Relaxed structures from a DFT study of P substituting for Si at the (110) twin boundary in MnP-type NiSi

They can include metastable forms and reference structures, such as a clean host or a free molecule. Learned potentials proposed many of the starting structures, and made any amorphous part.

A periodic cell (Ni72PSi71), relaxed in r2SCAN with the first 24 atoms held:
144
Lattice="5.5689 6.1081 0 -5.5689 6.1081 0 0 0 25.0817" pbc="T T T"
Ni -0.311 5.533 0.007
Ni -0.311 11.641 0.007
Si -0.963 3.313 0.412
Si -0.963 9.421 0.412
Si -1.763 7.01 0.972
Si 3.806 7.011 0.972
Ni 0.387 1.621 1.335
Ni -2.457 4.832 1.305
Ni 3.112 4.832 1.305
Ni 0.387 7.729 1.335
Si -4.619 5.471 1.932
Si 0.95 5.47 1.932
Si -1.834 2.417 23.15
Si -1.834 8.524 23.15
Ni -2.398 4.675 23.747
Ni 3.171 4.675 23.747
Ni 0.327 1.778 23.777
Ni 0.327 7.886 23.777
Si 1.022 3.957 24.109
Si 1.022 10.065 24.109
Si -3.747 6.367 24.67
Si 1.822 6.367 24.67
Ni -3.096 8.587 25.075
Ni 2.473 8.587 25.075
Si 1.891 3.082 2.241
Si 1.89 9.191 2.24
Ni -0.345 3.761 2.735
Ni -0.346 9.871 2.734
Ni -3.112 6.901 2.864
Ni 2.457 6.901 2.863
Si -0.904 1.535 3.273
Si -0.904 7.644 3.274
Si -1.85 5.169 3.634
Si 3.717 5.168 3.635
Ni -2.439 2.943 4.199
Ni -5.224 5.922 4.165
Ni 0.347 5.925 4.164
Ni -2.44 9.052 4.202
Si 0.945 9.773 4.649
Si 0.943 3.668 4.654
Si -3.712 7.343 5.089
Si 1.859 7.344 5.093
Ni -0.34 1.969 5.536
Ni -0.337 8.074 5.538
Ni -3.118 5.087 5.578
Ni 2.449 5.087 5.581
Si -0.92 5.8 6.072
Si 4.646 5.808 6.074
Si -1.864 3.364 6.466
Si -1.86 9.474 6.466
Ni 0.345 10.198 6.942
Ni 0.339 4.082 6.96
Ni -2.439 7.202 6.996
Ni 3.125 7.202 7.007
Si 0.933 1.825 7.449
Si 0.924 7.937 7.458
Si -3.719 5.502 7.883
Si 1.851 5.495 7.883
Ni -0.339 6.219 8.34
Ni 5.235 6.224 8.343
Ni 2.453 3.233 8.391
Ni 2.439 9.351 8.382
Si -0.931 3.992 8.901
Si -0.919 10.11 8.878
Si -1.871 7.618 9.26
Si 3.695 7.628 9.266
Ni 0.332 2.262 9.679
Ni 0.325 8.367 9.698
Ni -2.43 5.406 9.805
Ni 3.143 5.397 9.802
Si -4.662 6.085 10.307
Si 0.915 6.074 10.287
Si 1.818 3.708 10.609
Si 1.85 9.805 10.619
Ni -0.332 4.345 11.232
Ni 2.403 7.547 11.201
Ni -3.14 7.552 11.2
Ni -0.319 10.426 11.23
P -1.004 8.289 11.535
Si -1.017 2.158 11.569
Si -1.85 5.833 12.14
Si 3.756 5.857 12.12
Ni 0.311 0.576 12.55
Ni -2.469 3.624 12.548
Ni 3.118 3.619 12.518
Ni 0.287 6.718 12.521
Si 0.97 2.79 12.959
Si 0.964 8.932 12.962
Si -3.812 5.203 13.538
Si 1.759 5.214 13.493
Ni 2.449 7.384 13.834
Ni -0.379 4.49 13.87
Ni -3.124 7.374 13.86
Ni -0.391 10.608 13.897
Si -0.966 6.737 14.471
Si 4.614 6.749 14.472
Si -1.887 3.022 14.782
Si -1.895 9.13 14.78
Ni 0.347 2.343 15.28
Ni 0.339 8.447 15.259
Ni -2.455 5.304 15.421
Ni 3.106 5.316 15.397
Si 0.906 4.575 15.808
Si 0.903 10.673 15.829
Si -3.72 7.042 16.184
Si 1.847 7.047 16.174
Ni 2.438 3.164 16.738
Ni -0.347 6.291 16.704
Ni 5.22 6.289 16.706
Ni 2.44 9.266 16.742
Si -0.941 2.438 17.195
Si -0.942 8.55 17.189
Si -1.859 4.871 17.639
Si 3.706 4.871 17.63
Ni 0.339 4.141 18.073
Ni -2.449 7.132 18.126
Ni 3.119 7.131 18.122
Ni 0.338 10.25 18.081
Si -4.648 6.413 18.617
Si 0.921 6.413 18.613
Si 1.86 2.744 19.006
Si 1.86 8.852 19.008
Ni -0.338 2.027 19.498
Ni 2.441 5.016 19.545
Ni -0.338 8.134 19.495
Ni -3.127 5.016 19.551
Si -0.926 4.285 19.99
Si -0.929 10.394 19.992
Si -1.843 6.717 20.429
Si 3.724 6.717 20.427
Ni -2.44 2.866 20.917
Ni -5.227 5.995 20.884
Ni 0.343 5.995 20.881
Ni -2.441 8.974 20.916
Si 0.932 2.113 21.445
Si 0.93 8.221 21.444
Si -3.691 4.587 21.809
Si 1.879 4.588 21.807
Ni -0.329 3.846 22.218
Ni -0.329 9.954 22.219
Ni -3.132 6.815 22.347
Ni 2.437 6.816 22.347
Si -0.895 6.136 22.842
Si 4.673 6.137 22.843

A periodic cell (Ni72PSi71), relaxed in r2SCAN with the first 24 atoms held:
144
Lattice="5.5689 6.1081 0 -5.5689 6.1081 0 0 0 25.0817" pbc="T T T"
Ni -0.311 5.533 0.007
Ni -0.311 11.641 0.007
Si -0.963 3.313 0.412
Si -0.963 9.421 0.412
Si -1.763 7.01 0.972
Si 3.806 7.011 0.972
Ni 0.387 1.621 1.335
Ni -2.457 4.832 1.305
Ni 3.112 4.832 1.305
Ni 0.387 7.729 1.335
Si -4.619 5.471 1.932
Si 0.95 5.47 1.932
Si -1.834 2.417 23.15
Si -1.834 8.524 23.15
Ni -2.398 4.675 23.747
Ni 3.171 4.675 23.747
Ni 0.327 1.778 23.777
Ni 0.327 7.886 23.777
Si 1.022 3.957 24.109
Si 1.022 10.065 24.109
Si -3.747 6.367 24.67
Si 1.822 6.367 24.67
Ni -3.096 8.587 25.075
Ni 2.473 8.587 25.075
Si 1.891 3.082 2.238
Si 1.892 9.189 2.239
Ni -0.346 3.761 2.735
Ni -0.343 9.867 2.733
Ni -3.111 6.898 2.866
Ni 2.457 6.898 2.867
Si -0.903 1.533 3.274
Si -0.903 7.638 3.273
Si -1.852 5.165 3.639
Si 3.721 5.165 3.63
Ni -2.44 2.94 4.199
Ni -5.222 5.92 4.165
Ni 0.341 5.917 4.173
Ni -2.44 9.048 4.196
Si 0.942 3.659 4.651
Si 0.943 9.773 4.654
Si -3.705 7.338 5.095
Si 1.856 7.34 5.092
Ni -0.338 1.962 5.535
Ni -0.343 8.071 5.529
Ni -3.118 5.083 5.586
Ni 2.449 5.081 5.569
Si -0.912 5.805 6.104
Si 4.646 5.795 6.073
Si -1.868 3.355 6.461
Si -1.864 9.465 6.461
Ni 0.336 4.074 6.963
Ni -2.441 7.19 7.021
Ni 3.12 7.187 7.008
Ni 0.33 10.18 6.958
Si 0.925 1.813 7.447
Si 0.91 7.915 7.445
Si -3.735 5.488 7.886
Si 1.859 5.479 7.862
Ni 5.22 6.213 8.341
Ni 2.44 3.237 8.375
Ni -0.317 6.192 8.406
Ni 2.424 9.334 8.372
Si -0.967 3.971 8.882
Si -0.932 10.096 8.913
Si -1.893 7.621 9.278
Si 3.707 7.635 9.258
Ni 0.331 2.269 9.667
Ni 0.32 8.353 9.681
Ni -2.455 5.395 9.802
Ni 3.115 5.401 9.804
Si -4.682 6.079 10.3
P 0.951 6.081 10.319
Si 1.841 3.676 10.604
Si 1.819 9.802 10.606
Ni -0.327 4.371 11.178
Ni -3.187 7.542 11.212
Ni 2.407 7.535 11.177
Ni -0.335 10.441 11.242
Si -1.011 2.179 11.558
Si -1.042 8.267 11.576
Si -1.84 5.854 12.125
Si 3.755 5.869 12.152
Ni 0.311 0.589 12.55
Ni -2.48 3.637 12.519
Ni 3.085 3.647 12.53
Ni 0.304 6.674 12.521
Si 0.965 2.8 12.966
Si 0.955 8.903 12.955
Si -3.809 5.209 13.515
Si 1.761 5.213 13.533
Ni -3.102 7.385 13.844
Ni 2.454 7.386 13.84
Ni -0.384 4.489 13.872
Ni -0.387 10.602 13.879
Si -0.935 6.745 14.463
Si 4.616 6.754 14.476
Si -1.89 3.028 14.771
Si -1.887 9.136 14.779
Ni 0.35 2.349 15.278
Ni 0.348 8.461 15.28
Ni -2.451 5.318 15.4
Ni 3.116 5.317 15.411
Si 0.905 4.574 15.818
Si 0.91 10.688 15.816
Si -3.713 7.049 16.177
Si 1.852 7.051 16.179
Ni 2.443 3.166 16.741
Ni -0.344 6.297 16.703
Ni 5.225 6.297 16.708
Ni 2.443 9.276 16.738
Si -0.942 2.447 17.193
Si -0.941 8.554 17.196
Si -1.858 4.877 17.631
Si 3.711 4.876 17.635
Ni 0.342 4.147 18.077
Ni -2.446 7.135 18.124
Ni 3.122 7.136 18.125
Ni 0.342 10.254 18.075
Si -4.644 6.418 18.616
Si 0.923 6.418 18.615
Si 1.862 2.748 19.007
Si 1.862 8.856 19.006
Ni -0.336 2.03 19.497
Ni -3.125 5.02 19.546
Ni 2.444 5.02 19.548
Ni -0.336 8.139 19.5
Si -0.927 4.289 19.989
Si -0.926 10.397 19.99
Si -1.842 6.72 20.428
Si 3.727 6.72 20.429
Ni -2.439 2.868 20.916
Ni -5.225 5.997 20.883
Ni 0.344 5.997 20.882
Ni -2.439 8.977 20.917
Si 0.933 2.114 21.444
Si 0.934 8.223 21.445
Si -3.689 4.588 21.808
Si 1.879 4.588 21.809
Ni -0.328 3.846 22.218
Ni -0.328 9.954 22.218
Ni -3.131 6.816 22.347
Ni 2.438 6.816 22.347
Si -0.894 6.137 22.842
Si 4.674 6.137 22.843

A periodic cell (Ni72PSi71), relaxed in r2SCAN with the first 24 atoms held:
144
Lattice="5.5689 6.1081 0 -5.5689 6.1081 0 0 0 25.0817" pbc="T T T"
Ni -0.311 5.533 0.007
Ni -0.311 11.641 0.007
Si -0.963 3.313 0.412
Si -0.963 9.421 0.412
Si -1.763 7.01 0.972
Si 3.806 7.011 0.972
Ni 0.387 1.621 1.335
Ni -2.457 4.832 1.305
Ni 3.112 4.832 1.305
Ni 0.387 7.729 1.335
Si -4.619 5.471 1.932
Si 0.95 5.47 1.932
Si -1.834 2.417 23.15
Si -1.834 8.524 23.15
Ni -2.398 4.675 23.747
Ni 3.171 4.675 23.747
Ni 0.327 1.778 23.777
Ni 0.327 7.886 23.777
Si 1.022 3.957 24.109
Si 1.022 10.065 24.109
Si -3.747 6.367 24.67
Si 1.822 6.367 24.67
Ni -3.096 8.587 25.075
Ni 2.473 8.587 25.075
Si 1.892 3.081 2.241
Si 1.89 9.19 2.239
Ni -0.345 3.759 2.734
Ni -0.345 9.868 2.734
Ni -3.112 6.9 2.865
Ni 2.457 6.899 2.863
Si -0.902 1.532 3.273
Si -0.904 7.642 3.274
Si -1.852 5.165 3.635
Si 3.718 5.166 3.635
Ni -2.441 2.939 4.197
Ni -5.223 5.918 4.165
Ni 0.345 5.92 4.162
Ni -2.44 9.049 4.203
Si 0.943 3.664 4.653
Si 0.94 9.769 4.654
Si -3.708 7.337 5.092
Si 1.857 7.339 5.088
Ni -0.337 1.962 5.533
Ni -0.343 8.07 5.537
Ni -3.121 5.079 5.58
Ni 2.452 5.081 5.58
Si -0.92 5.795 6.072
Si 4.65 5.796 6.076
Si -1.862 3.358 6.46
Si -1.87 9.465 6.477
Ni 0.344 4.074 6.956
Ni -2.442 7.19 7.011
Ni 3.131 7.196 6.998
Ni 0.335 10.179 6.961
Si 0.929 1.815 7.445
Si 0.931 7.916 7.441
Si -3.723 5.487 7.886
Si 1.861 5.493 7.882
Ni -0.329 6.196 8.341
Ni 5.228 6.212 8.348
Ni 2.441 3.233 8.406
Ni 2.441 9.336 8.375
Si -0.954 3.974 8.876
Si -0.917 10.097 8.909
Si -1.846 7.611 9.257
Si 3.68 7.595 9.271
Ni 0.331 2.268 9.674
Ni 0.347 8.364 9.664
Ni 3.112 5.348 9.84
Ni -2.428 5.392 9.805
Si -4.663 6.073 10.303
Si 0.89 6.092 10.302
P 1.788 3.662 10.607
Si 1.839 9.793 10.611
Ni -0.306 4.327 11.22
Ni -3.155 7.548 11.182
Ni 2.406 7.526 11.209
Ni -0.315 10.439 11.239
Si -1.019 2.147 11.568
Si -1.003 8.262 11.559
Si -1.815 5.851 12.119
Si 3.765 5.857 12.15
Ni 0.325 0.581 12.546
Ni -2.465 3.632 12.528
Ni 3.058 3.626 12.475
Ni 0.314 6.683 12.55
Si 0.939 2.79 13.018
Si 0.967 8.911 12.957
Si -3.796 5.207 13.513
Si 1.771 5.212 13.522
Ni -3.112 7.388 13.846
Ni -0.383 4.5 13.886
Ni 2.462 7.391 13.853
Ni -0.388 10.611 13.872
Si -0.953 6.757 14.472
Si 4.625 6.757 14.48
Si -1.888 3.035 14.782
Si -1.898 9.152 14.755
Ni 0.347 2.356 15.302
Ni 0.343 8.466 15.273
Ni -2.455 5.324 15.408
Ni 3.116 5.328 15.414
Si 0.91 4.587 15.821
Si 0.904 10.692 15.814
Si -3.715 7.052 16.187
Si 1.849 7.06 16.181
Ni 2.444 3.172 16.736
Ni -0.347 6.304 16.707
Ni 5.225 6.301 16.713
Ni 2.438 9.282 16.741
Si -0.95 2.451 17.207
Si -0.942 8.56 17.193
Si -1.859 4.883 17.635
Si 3.711 4.88 17.636
Ni 0.341 4.15 18.076
Ni -2.446 7.142 18.128
Ni 3.118 7.139 18.129
Ni 0.34 10.259 18.076
Si -4.645 6.422 18.621
Si 0.92 6.421 18.618
Si 1.861 2.753 19.007
Si 1.859 8.861 19.008
Ni -0.337 2.034 19.503
Ni -3.125 5.023 19.55
Ni 2.442 5.023 19.549
Ni -0.338 8.143 19.5
Si -0.927 4.291 19.991
Si -0.927 10.4 19.991
Si -1.841 6.722 20.43
Si 3.727 6.721 20.431
Ni -2.44 2.87 20.917
Ni -5.225 5.998 20.885
Ni 0.344 5.999 20.884
Ni -2.439 8.979 20.917
Si 0.934 2.116 21.447
Si 0.933 8.224 21.445
Si -3.69 4.589 21.809
Si 1.879 4.59 21.809
Ni -0.329 3.847 22.218
Ni -0.329 9.955 22.218
Ni -3.131 6.816 22.348
Ni 2.437 6.817 22.349
Si -0.895 6.137 22.843
Si 4.674 6.137 22.844

A periodic cell (Ni72PSi71), relaxed in r2SCAN with the first 24 atoms held:
144
Lattice="5.5689 6.1081 0 -5.5689 6.1081 0 0 0 25.0817" pbc="T T T"
Ni -0.311 5.533 0.007
Ni -0.311 11.641 0.007
Si -0.963 3.313 0.412
Si -0.963 9.421 0.412
Si -1.763 7.01 0.972
Si 3.806 7.011 0.972
Ni 0.387 1.621 1.335
Ni -2.457 4.832 1.305
Ni 3.112 4.832 1.305
Ni 0.387 7.729 1.335
Si -4.619 5.471 1.932
Si 0.95 5.47 1.932
Si -1.834 2.417 23.15
Si -1.834 8.524 23.15
Ni -2.398 4.675 23.747
Ni 3.171 4.675 23.747
Ni 0.327 1.778 23.777
Ni 0.327 7.886 23.777
Si 1.022 3.957 24.109
Si 1.022 10.065 24.109
Si -3.747 6.367 24.67
Si 1.822 6.367 24.67
Ni -3.096 8.587 25.075
Ni 2.473 8.587 25.075
Si 1.891 3.082 2.241
Si 1.891 9.19 2.24
Ni -0.345 3.759 2.737
Ni -0.345 9.868 2.734
Ni -3.111 6.899 2.868
Ni 2.458 6.899 2.863
Si -0.901 1.531 3.273
Si -0.904 7.643 3.275
Si -1.853 5.164 3.638
Si 3.717 5.164 3.635
Ni -2.439 2.937 4.198
Ni -5.221 5.918 4.167
Ni 0.342 5.92 4.165
Ni -2.443 9.047 4.202
Si 0.94 3.661 4.657
Si 0.94 9.766 4.654
Si -3.7 7.334 5.102
Si 1.86 7.337 5.088
Ni -0.336 1.956 5.537
Ni -0.344 8.065 5.541
Ni -3.121 5.076 5.588
Ni 2.444 5.081 5.58
Si -0.92 5.79 6.077
Si 4.642 5.787 6.069
Si -1.86 3.353 6.465
Si -1.877 9.464 6.468
Ni 0.342 4.07 6.973
Ni -2.44 7.187 7.035
Ni 3.125 7.185 7.006
Ni 0.326 10.168 6.957
Si 0.945 7.916 7.436
Si 0.92 1.814 7.452
Si -3.754 5.482 7.878
Si 1.86 5.466 7.893
Ni 5.211 6.22 8.331
Ni 2.469 3.181 8.426
Ni -0.342 6.227 8.355
Ni 2.433 9.347 8.375
Si -0.945 3.987 8.904
Si -0.914 10.124 8.908
P -1.824 7.605 9.274
Si 3.685 7.626 9.266
Ni 0.317 2.262 9.675
Ni 0.318 8.366 9.668
Ni -2.442 5.425 9.787
Ni 3.133 5.389 9.815
Si -4.691 6.081 10.291
Si 0.915 6.072 10.305
Si 1.803 3.71 10.626
Si 1.833 9.808 10.606
Ni -3.149 7.552 11.13
Ni -0.346 4.344 11.234
Ni 2.399 7.549 11.201
Ni -0.331 10.439 11.231
Si -1.024 2.159 11.566
Si -1.015 8.271 11.58
Si -1.839 5.856 12.143
Si 3.749 5.857 12.137
Ni 0.318 0.585 12.535
Ni -2.481 3.629 12.533
Ni 3.088 3.631 12.523
Ni 0.307 6.685 12.534
Si 0.957 2.8 12.959
Si 0.966 8.902 12.968
Si -3.813 5.204 13.52
Si 1.759 5.207 13.513
Ni -3.103 7.38 13.817
Ni 2.465 7.379 13.84
Ni -0.389 4.491 13.879
Ni -0.39 10.596 13.876
Si -0.947 6.748 14.469
Si 4.626 6.743 14.469
Si -1.889 3.024 14.779
Si -1.892 9.13 14.774
Ni 0.35 2.345 15.274
Ni 0.348 8.453 15.281
Ni -2.453 5.317 15.404
Ni 3.115 5.314 15.401
Si 0.908 4.573 15.814
Si 0.908 10.682 15.814
Si -3.713 7.047 16.173
Si 1.856 7.046 16.177
Ni 2.442 3.163 16.738
Ni -0.343 6.294 16.703
Ni 5.226 6.294 16.704
Ni 2.443 9.271 16.74
Si -0.941 2.443 17.194
Si -0.943 8.551 17.195
Si -1.857 4.874 17.631
Si 3.711 4.874 17.63
Ni 0.342 4.144 18.074
Ni -2.447 7.132 18.124
Ni 3.123 7.133 18.125
Ni 0.342 10.252 18.073
Si -4.645 6.415 18.615
Si 0.924 6.415 18.615
Si 1.862 2.746 19.006
Si 1.862 8.854 19.007
Ni -0.336 2.028 19.497
Ni -3.124 5.018 19.547
Ni 2.445 5.018 19.546
Ni -0.336 8.137 19.498
Si -0.925 4.287 19.989
Si -0.925 10.395 19.988
Si -1.842 6.718 20.428
Si 3.727 6.718 20.428
Ni -2.438 2.867 20.916
Ni -5.225 5.996 20.882
Ni 0.344 5.996 20.882
Ni -2.439 8.976 20.916
Si 0.933 2.114 21.444
Si 0.933 8.222 21.445
Si -3.689 4.588 21.808
Si 1.88 4.588 21.807
Ni -0.328 3.846 22.218
Ni -0.328 9.954 22.217
Ni -3.131 6.815 22.347
Ni 2.438 6.816 22.347
Si -0.894 6.136 22.842
Si 4.675 6.136 22.842

A periodic cell (Ni72PSi71), relaxed in r2SCAN with the first 24 atoms held:
144
Lattice="5.5689 6.1081 0 -5.5689 6.1081 0 0 0 25.0817" pbc="T T T"
Ni -0.311 5.533 0.007
Ni -0.311 11.641 0.007
Si -0.963 3.313 0.412
Si -0.963 9.421 0.412
Si -1.763 7.01 0.972
Si 3.806 7.011 0.972
Ni 0.387 1.621 1.335
Ni -2.457 4.832 1.305
Ni 3.112 4.832 1.305
Ni 0.387 7.729 1.335
Si -4.619 5.471 1.932
Si 0.95 5.47 1.932
Si -1.834 2.417 23.15
Si -1.834 8.524 23.15
Ni -2.398 4.675 23.747
Ni 3.171 4.675 23.747
Ni 0.327 1.778 23.777
Ni 0.327 7.886 23.777
Si 1.022 3.957 24.109
Si 1.022 10.065 24.109
Si -3.747 6.367 24.67
Si 1.822 6.367 24.67
Ni -3.096 8.587 25.075
Ni 2.473 8.587 25.075
Si 1.892 3.08 2.239
Si 1.892 9.189 2.239
Ni -0.344 3.758 2.733
Ni -0.345 9.867 2.731
Ni -3.11 6.897 2.864
Ni 2.458 6.898 2.861
Si -0.902 1.529 3.272
Si -0.901 7.638 3.272
Si -1.851 5.162 3.635
Si 3.717 5.163 3.635
Ni -2.439 2.936 4.197
Ni -5.223 5.916 4.163
Ni 0.346 5.915 4.163
Ni -2.439 9.044 4.196
Si 0.945 9.766 4.647
Si 0.944 3.658 4.651
Si -3.708 7.334 5.09
Si 1.861 7.333 5.087
Ni -0.338 1.957 5.531
Ni -0.338 8.064 5.529
Ni -3.118 5.076 5.579
Ni 2.45 5.075 5.582
Si -0.919 5.792 6.074
Si 4.649 5.792 6.072
Si -1.859 3.353 6.461
Si -1.862 9.457 6.458
Ni 0.343 10.176 6.944
Ni 0.339 4.067 6.953
Ni -2.441 7.186 7.004
Ni 3.127 7.187 7
Si 0.925 1.807 7.447
Si 0.926 7.915 7.444
Si -3.717 5.48 7.883
Si 1.846 5.483 7.881
Ni -0.338 6.201 8.343
Ni 5.231 6.2 8.336
Ni 2.444 3.22 8.374
Ni 2.444 9.331 8.37
Si -0.923 3.97 8.903
Si -0.925 10.074 8.877
Si -1.878 7.608 9.268
Si 3.691 7.615 9.261
Ni 0.327 2.227 9.684
Ni 0.335 8.347 9.674
Ni -2.428 5.375 9.808
Ni 3.14 5.377 9.792
Si -4.644 6.055 10.284
Si 0.889 6.058 10.306
Si 1.823 3.667 10.605
Si 1.855 9.756 10.609
Ni -0.331 4.317 11.234
Ni -3.166 7.522 11.209
Ni 2.418 7.486 11.229
Ni -0.317 10.415 11.216
Si -1.024 2.158 11.574
Si -1.012 8.233 11.563
P 3.774 5.748 11.993
Si -1.805 5.839 12.14
Ni 0.264 0.554 12.537
Ni -2.481 3.621 12.543
Ni 3.11 3.618 12.529
Ni 0.335 6.691 12.56
Si 0.956 2.81 12.955
Si 0.948 8.928 12.981
Si -3.801 5.228 13.518
Si 1.846 5.271 13.5
Ni -3.119 7.407 13.849
Ni -0.357 4.523 13.877
Ni -0.38 10.62 13.906
Ni 2.405 7.48 13.968
Si -0.944 6.775 14.478
Si 4.6 6.788 14.477
Si -1.867 3.081 14.794
Si -1.905 9.168 14.791
Ni 0.351 2.39 15.287
Ni 0.324 8.495 15.309
Ni -2.456 5.357 15.416
Ni 3.111 5.359 15.42
Si 0.91 4.612 15.82
Si 0.907 10.721 15.828
Si -3.725 7.084 16.187
Si 1.832 7.079 16.219
Ni -0.351 6.323 16.716
Ni 5.223 6.329 16.718
Ni 2.439 9.305 16.745
Ni 2.436 3.201 16.751
Si -0.943 2.47 17.203
Si -0.956 8.58 17.214
Si -1.857 4.898 17.64
Si 3.714 4.904 17.642
Ni 0.339 4.166 18.084
Ni -2.453 7.154 18.133
Ni 3.122 7.16 18.141
Ni 0.34 10.273 18.085
Si -4.646 6.434 18.623
Si 0.921 6.435 18.626
Si 1.855 2.765 19.014
Si 1.855 8.873 19.013
Ni -0.34 2.044 19.507
Ni -0.341 8.152 19.511
Ni -3.128 5.031 19.552
Ni 2.441 5.033 19.553
Si -0.931 4.3 19.995
Si -0.932 10.409 19.995
Si -1.844 6.729 20.433
Si 3.727 6.728 20.437
Ni -2.441 2.876 20.919
Ni -5.226 6.005 20.887
Ni 0.342 6.005 20.887
Ni -2.441 8.986 20.921
Si 0.933 2.121 21.449
Si 0.933 8.229 21.451
Si -3.692 4.594 21.811
Si 1.876 4.594 21.811
Ni -0.332 3.851 22.22
Ni -0.331 9.959 22.22
Ni -3.134 6.819 22.35
Ni 2.435 6.82 22.352
Si -0.897 6.139 22.845
Si 4.672 6.139 22.845

A slab (Ni72PSi71), relaxed in r2SCAN with the first 24 atoms held:
144
Lattice="5.5689 6.1081 0 -5.5689 6.1081 0 0 0 37.12" pbc="T T F"
Si -1.821 2.359 17.306
Si -1.821 8.467 17.306
Ni 0.339 1.717 17.931
Ni -2.386 4.613 17.909
Ni 3.183 4.613 17.909
Ni 0.339 7.825 17.931
Si 1.032 3.9 18.268
Si 1.032 10.008 18.268
Si -3.737 6.305 18.835
Si 1.832 6.305 18.835
Ni -0.304 5.476 19.248
Ni -3.089 8.527 19.225
Ni 2.48 8.527 19.225
Ni -0.304 11.584 19.248
Si -0.96 3.261 19.644
Si -0.96 9.369 19.644
Si -1.754 6.962 20.218
Si 3.815 6.962 20.218
Ni -2.452 4.786 20.535
Ni 3.117 4.786 20.535
Ni 0.395 1.574 20.56
Ni 0.395 7.682 20.56
Si -4.607 5.432 21.175
Si 0.962 5.431 21.175
Si -1.679 5.717 6.492
Si 3.89 5.717 6.492
Ni 0.267 0.668 6.889
Ni -2.467 3.629 6.944
Ni 3.102 3.629 6.944
Ni 0.267 6.776 6.89
Si 0.972 2.785 7.09
Si 0.972 8.893 7.09
Si -3.855 5.22 7.543
Si 1.714 5.221 7.543
Ni -3.098 7.357 8.021
Ni 2.471 7.357 8.021
Ni -0.347 4.45 8.072
Ni -0.347 10.558 8.072
Si -0.967 6.741 8.693
Si 4.602 6.741 8.693
Si -1.86 2.97 8.979
Si -1.86 9.078 8.979
Ni 0.361 2.302 9.465
Ni -2.452 5.245 9.477
Ni 3.117 5.245 9.476
Ni 0.361 8.41 9.464
Si 0.935 4.537 9.974
Si 0.935 10.645 9.974
Si -3.681 6.994 10.336
Si 1.888 6.994 10.336
Ni 2.449 3.131 10.919
Ni -0.332 6.242 10.873
Ni 5.237 6.242 10.873
Ni 2.449 9.239 10.919
Si -0.927 2.395 11.379
Si -0.927 8.503 11.379
Si -1.857 4.845 11.764
Si 3.712 4.845 11.764
Ni 0.348 4.105 12.251
Ni -2.438 7.095 12.317
Ni 3.131 7.095 12.317
Ni 0.348 10.213 12.251
Si -4.627 6.37 12.771
Si 0.942 6.37 12.771
Si 1.856 2.698 13.177
Si 1.856 8.806 13.177
Ni -0.329 1.975 13.665
Ni -3.116 4.959 13.698
Ni 2.453 4.959 13.698
Ni -0.329 8.083 13.665
Si -0.924 4.233 14.151
Si -0.924 10.341 14.151
Si -1.835 6.658 14.597
Si 3.734 6.658 14.597
Ni -5.216 5.937 15.038
Ni 0.353 5.937 15.037
Ni -2.431 2.811 15.075
Ni -2.43 8.919 15.075
Si 0.942 2.056 15.608
Si 0.942 8.164 15.608
Si -3.677 4.533 15.966
Si 1.891 4.533 15.966
Ni -0.319 3.791 16.38
Ni -0.319 9.899 16.38
Ni -3.122 6.759 16.514
Ni 2.447 6.759 16.514
Si -0.887 6.076 17
Si 4.682 6.077 17
Si 1.897 3.034 21.464
Si 1.899 9.142 21.468
Ni -0.344 3.725 21.954
Ni -0.339 9.829 21.956
Ni -3.105 6.858 22.113
Ni 2.465 6.858 22.115
Si -0.889 1.495 22.508
Si -0.89 7.598 22.504
Si -1.841 5.128 22.868
Si 3.736 5.127 22.858
Ni -2.434 2.902 23.432
Ni -5.214 5.881 23.411
Ni 0.35 5.878 23.414
Ni -2.435 9.007 23.427
Si 0.953 3.621 23.858
Si 0.955 9.738 23.869
Si -3.717 7.313 24.34
Si 1.85 7.315 24.338
Ni -0.332 1.929 24.762
Ni -3.111 5.061 24.803
Ni 2.459 5.059 24.776
Ni -0.335 8.043 24.751
Si -0.922 5.804 25.342
Si 4.646 5.793 25.327
Si -1.856 3.337 25.683
Si -1.857 9.447 25.679
Ni 0.354 4.077 26.112
Ni 0.347 10.182 26.132
Ni -2.44 7.195 26.234
Ni 3.132 7.191 26.234
Si 0.903 1.803 26.725
Si 0.905 7.921 26.703
Si -3.721 5.48 27.105
Si 1.85 5.481 27.053
Ni 2.43 3.237 27.585
Ni 5.248 6.177 27.634
Ni 2.44 9.338 27.598
Ni -0.288 6.19 27.664
Si -0.964 3.969 27.986
Si -0.994 10.073 28.01
Si -1.832 7.613 28.521
Si 3.798 7.646 28.495
Ni 0.326 2.339 28.913
Ni 3.093 5.466 28.917
Ni 0.294 8.418 28.892
Ni -2.43 5.409 28.955
Si -4.523 6.264 29.547
P 1.068 6.271 29.553
Si 1.8 3.84 29.867
Si 1.706 9.979 29.856
Ni -0.238 4.678 29.998
Ni -0.334 10.757 30.023
Ni 2.362 7.853 30.122
Ni -3.19 7.843 30.204
Si -1.574 3.105 30.585
Si -1.503 9.095 30.685
